Relaxed structures: LaVO4

Films of LaVO4 with (100) faces were cut to different thicknesses. Each has the bulk's composition, and bare surfaces. Indices refer to the conventional cell of the ordered crystal (P4/nbm). The in-plane lattice was held at the bulk's, and all atoms relaxed.

LaVO4 (P4/nbm), relaxed in HSE06:
{"group": "P4/nbm", "origin": 2, "cell": {"a": 5.783, "c": 4.774}, "sites": [["La", "2a", 0.25, 0.25, 0], ["O", "8m", 0.0889, 0.5889, 0.2713], ["V", "2d", 0.25, 0.75, 0.5]]}

LaVO4 (P4/nbm), relaxed in PBEsol:
{"group": "P4/nbm", "origin": 2, "cell": {"a": 5.738, "c": 4.766}, "sites": [["La", "2a", 0.25, 0.25, 0], ["O", "8m", 0.0863, 0.5863, 0.269], ["V", "2d", 0.25, 0.75, 0.5]]}

LaVO4 (P4/nbm), relaxed in r2SCAN:
{"group": "P4/nbm", "origin": 2, "cell": {"a": 5.789, "c": 4.788}, "sites": [["La", "2a", 0.25, 0.25, 0], ["O", "8m", 0.0877, 0.5877, 0.2705], ["V", "2d", 0.25, 0.75, 0.5]]}

LaVO4 (P4/nbm), relaxed in r2SCAN+rVV10:
{"group": "P4/nbm", "origin": 2, "cell": {"a": 5.766, "c": 4.775}, "sites": [["La", "2a", 0.25, 0.25, 0], ["O", "8m", 0.0871, 0.5871, 0.2701], ["V", "2d", 0.25, 0.75, 0.5]]}

The (100) surface of LaVO4 (P4/nbm), 5.7 Å film, relaxed in HSE06:
12
Lattice="5.7831 0 0 0 4.7737 0 0 0 17.7474" pbc="T T F"
O 2.656 1.622 6.514
O 0.236 3.152 6.514
V 1.446 2.387 7.38
La 4.337 0 7.529
O 0.601 1.164 8.308
O 2.291 3.609 8.308
O 3.492 1.164 9.439
O 5.182 3.609 9.439
La 1.446 0 10.219
V 4.337 2.387 10.367
O 5.547 1.622 11.233
O 3.128 3.152 11.233

The (100) surface of LaVO4 (P4/nbm), 5.7 Å film, relaxed in PBEsol:
12
Lattice="5.7376 0 0 0 4.7662 0 0 0 17.7474" pbc="T T F"
O 2.647 1.604 6.524
O 0.222 3.163 6.524
V 1.434 2.383 7.403
La 4.303 0 7.522
O 0.574 1.151 8.323
O 2.295 3.615 8.323
O 3.443 1.151 9.424
O 5.164 3.615 9.424
La 1.434 0 10.225
V 4.303 2.383 10.344
O 5.515 1.604 11.224
O 3.091 3.163 11.224

The (100) surface of LaVO4 (P4/nbm), 5.7 Å film, relaxed in r2SCAN:
12
Lattice="5.7891 0 0 0 4.7886 0 0 0 17.7474" pbc="T T F"
O 2.668 1.625 6.514
O 0.227 3.163 6.514
V 1.447 2.394 7.392
La 4.342 0 7.508
O 0.597 1.164 8.319
O 2.298 3.625 8.319
O 3.491 1.164 9.428
O 5.192 3.625 9.428
La 1.447 0 10.239
V 4.342 2.394 10.355
O 5.562 1.625 11.233
O 3.121 3.163 11.233

The (100) surface of LaVO4 (P4/nbm), 5.7 Å film, relaxed in r2SCAN+rVV10:
12
Lattice="5.7657 0 0 0 4.775 0 0 0 17.7474" pbc="T T F"
O 2.662 1.621 6.517
O 0.221 3.154 6.517
V 1.441 2.388 7.398
La 4.324 0 7.501
O 0.592 1.159 8.324
O 2.291 3.616 8.324
O 3.475 1.159 9.423
O 5.174 3.616 9.423
La 1.441 0 10.246
V 4.324 2.388 10.349
O 5.544 1.621 11.23
O 3.104 3.154 11.23

The (100) surface of LaVO4 (P4/nbm), 8.6 Å film, relaxed in HSE06:
18
Lattice="5.7831 0 0 0 4.7737 0 0 0 20.6162" pbc="T T F"
O 2.644 1.606 6.518
O 0.247 3.168 6.518
V 1.446 2.387 7.397
La 4.337 0 7.485
O 0.566 1.159 8.294
O 2.325 3.615 8.294
O 3.409 1.312 9.368
O 5.266 3.462 9.368
La 1.446 0 10.308
V 4.337 2.387 10.308
O 5.266 1.312 11.249
O 3.409 3.462 11.249
O 2.325 1.159 12.322
O 0.566 3.615 12.322
La 4.337 0 13.131
V 1.446 2.387 13.219
O 0.247 1.606 14.099
O 2.644 3.168 14.099

The (100) surface of LaVO4 (P4/nbm), 8.6 Å film, relaxed in PBEsol:
18
Lattice="5.7376 0 0 0 4.7662 0 0 0 20.6162" pbc="T T F"
O 2.634 1.59 6.536
O 0.235 3.176 6.536
V 1.434 2.383 7.43
La 4.303 0 7.497
O 0.541 1.142 8.319
O 2.328 3.624 8.319
O 3.365 1.301 9.359
O 5.242 3.465 9.359
La 1.434 0 10.308
V 4.303 2.383 10.308
O 5.242 1.301 11.257
O 3.365 3.465 11.257
O 2.328 1.142 12.298
O 0.541 3.624 12.298
La 4.303 0 13.119
V 1.434 2.383 13.186
O 0.235 1.59 14.08
O 2.634 3.176 14.08

The (100) surface of LaVO4 (P4/nbm), 8.6 Å film, relaxed in r2SCAN:
18
Lattice="5.7891 0 0 0 4.7886 0 0 0 20.6162" pbc="T T F"
O 2.654 1.608 6.511
O 0.24 3.181 6.511
V 1.447 2.394 7.402
La 4.342 0 7.469
O 0.561 1.157 8.297
O 2.333 3.632 8.297
O 3.405 1.313 9.358
O 5.278 3.475 9.358
La 1.447 0 10.308
V 4.342 2.394 10.308
O 5.278 1.313 11.258
O 3.405 3.475 11.258
O 2.333 1.157 12.319
O 0.561 3.632 12.319
La 4.342 0 13.147
V 1.447 2.394 13.214
O 0.24 1.608 14.105
O 2.654 3.181 14.105

The (100) surface of LaVO4 (P4/nbm), 8.6 Å film, relaxed in r2SCAN+rVV10:
18
Lattice="5.7657 0 0 0 4.775 0 0 0 20.6162" pbc="T T F"
O 2.647 1.604 6.516
O 0.236 3.171 6.516
V 1.441 2.388 7.411
La 4.324 0 7.47
O 0.556 1.151 8.305
O 2.327 3.624 8.305
O 3.388 1.309 9.357
O 5.261 3.466 9.357
La 1.441 0 10.308
V 4.324 2.388 10.308
O 5.261 1.309 11.259
O 3.388 3.466 11.259
O 2.327 1.151 12.312
O 0.556 3.624 12.312
La 4.324 0 13.147
V 1.441 2.388 13.205
O 0.236 1.604 14.1
O 2.647 3.171 14.1

The (100) surface of LaVO4 (P4/nbm), 11.5 Å film, relaxed in HSE06:
24
Lattice="5.7831 0 0 0 4.7737 0 0 0 23.4851" pbc="T T F"
O 2.645 1.612 6.499
O 0.246 3.161 6.499
V 1.446 2.387 7.378
La 4.337 0 7.483
O 0.573 1.15 8.274
O 2.319 3.624 8.274
O 3.404 1.319 9.354
O 5.271 3.454 9.354
La 1.446 0 10.26
V 4.337 2.387 10.313
O 5.269 1.294 11.229
O 3.406 3.48 11.229
O 2.377 1.294 12.256
O 0.514 3.48 12.256
La 4.337 0 13.225
V 1.446 2.387 13.172
O 0.512 1.319 14.131
O 2.379 3.454 14.131
O 3.464 1.15 15.211
O 5.21 3.624 15.211
La 1.446 0 16.002
V 4.337 2.387 16.107
O 5.537 1.612 16.986
O 3.138 3.161 16.986

The (100) surface of LaVO4 (P4/nbm), 11.5 Å film, relaxed in PBEsol:
24
Lattice="5.7376 0 0 0 4.7662 0 0 0 23.4851" pbc="T T F"
O 2.636 1.596 6.531
O 0.233 3.17 6.531
V 1.434 2.383 7.425
La 4.303 0 7.505
O 0.548 1.133 8.31
O 2.321 3.633 8.31
O 3.36 1.312 9.357
O 5.246 3.455 9.357
La 1.434 0 10.278
V 4.303 2.383 10.325
O 5.243 1.279 11.248
O 3.363 3.487 11.248
O 2.374 1.279 12.237
O 0.495 3.487 12.237
La 4.303 0 13.207
V 1.434 2.383 13.16
O 0.491 1.312 14.128
O 2.377 3.455 14.128
O 3.417 1.133 15.175
O 5.19 3.633 15.175
La 1.434 0 15.98
V 4.303 2.383 16.061
O 5.505 1.596 16.954
O 3.102 3.17 16.954

The (100) surface of LaVO4 (P4/nbm), 11.5 Å film, relaxed in r2SCAN:
24
Lattice="5.7891 0 0 0 4.7886 0 0 0 23.4851" pbc="T T F"
O 2.656 1.614 6.493
O 0.238 3.174 6.493
V 1.447 2.394 7.383
La 4.342 0 7.465
O 0.568 1.148 8.277
O 2.327 3.64 8.277
O 3.401 1.323 9.343
O 5.283 3.466 9.343
La 1.447 0 10.266
V 4.342 2.394 10.311
O 5.282 1.292 11.235
O 3.402 3.496 11.235
O 2.388 1.292 12.25
O 0.507 3.496 12.25
La 4.342 0 13.219
V 1.447 2.394 13.174
O 0.506 1.323 14.142
O 2.388 3.466 14.142
O 3.462 1.148 15.208
O 5.221 3.64 15.208
La 1.447 0 16.02
V 4.342 2.394 16.102
O 5.551 1.614 16.992
O 3.133 3.174 16.992

The (100) surface of LaVO4 (P4/nbm), 11.5 Å film, relaxed in r2SCAN+rVV10:
24
Lattice="5.7657 0 0 0 4.775 0 0 0 23.4851" pbc="T T F"
O 2.649 1.611 6.504
O 0.234 3.164 6.504
V 1.441 2.388 7.398
La 4.324 0 7.469
O 0.562 1.143 8.29
O 2.321 3.632 8.29
O 3.384 1.319 9.347
O 5.265 3.457 9.347
La 1.441 0 10.274
V 4.324 2.388 10.314
O 5.265 1.287 11.239
O 3.384 3.488 11.239
O 2.382 1.287 12.246
O 0.501 3.488 12.246
La 4.324 0 13.211
V 1.441 2.388 13.171
O 0.501 1.319 14.138
O 2.382 3.457 14.138
O 3.445 1.143 15.195
O 5.204 3.632 15.195
La 1.441 0 16.016
V 4.324 2.388 16.087
O 5.532 1.611 16.981
O 3.116 3.164 16.981
